Relaxed surfaces of Nb3Sr2Hg2Ag2O10 (Cmmm)

Miller indices refer to the conventional cell with roughly a = 4.0 Å, b = 36.6 Å, c = 4.0 Å. A slab's termination, or an adsorbate's site, needn't be the most stable one. Unless it was free, the lattice is the bulk crystal's, which may come from another functional.

A (010) slab (2 Ag, 2 Hg, 3 Nb, 10 O and 2 Sr atoms), relaxed in r2SCAN+rVV10:
19
Lattice="3.9162 0 0 0 3.9307 0 0 0 32.2571" pbc="T T F"
Hg 1.958 1.965 7.719
Ag 0 0 8.483
O 1.958 0 10.033
Nb 1.958 0 11.814
O 0 0 12.213
O 1.958 1.965 12.226
Sr 0 1.965 13.942
O 1.958 0 14.175
O 0 0 16.129
Nb 1.958 0 16.129
O 1.958 1.965 16.129
O 1.958 0 18.082
Sr 0 1.965 18.315
O 0 0 20.044
O 1.958 1.965 20.032
Nb 1.958 0 20.443
O 1.958 0 22.224
Ag 0 0 23.774
Hg 1.958 1.965 24.538
